Relaxed crystal structures

PrRe2C2 (Fddd), relaxed in r2SCAN:
{"group": "Fddd", "origin": 2, "cell": {"a": 6.685, "b": 9.048, "c": 9.601}, "sites": [["Pr", "8a", 0.125, 0.125, 0.125], ["Re", "16g", 0.125, 0.125, 0.4855], ["C", "16f", 0.125, 0.4384, 0.125]]}

PrIr2Be2 (Fddd), relaxed in r2SCAN:
{"group": "Fddd", "origin": 2, "cell": {"a": 5.478, "b": 9.784, "c": 12.299}, "sites": [["Pr", "8a", 0.125, 0.125, 0.125], ["Ir", "16g", 0.125, 0.125, 0.505], ["Be", "16f", 0.125, 0.446, 0.125]]}

PrB2C2 (I4/mcm), relaxed in r2SCAN:
{"group": "I4/mcm", "cell": {"a": 5.381, "c": 7.822}, "sites": [["Pr", "4a", 0, 0, 0.25], ["B", "8h", 0.1381, 0.6381, 0], ["C", "8h", 0.3391, 0.8391, 0]]}
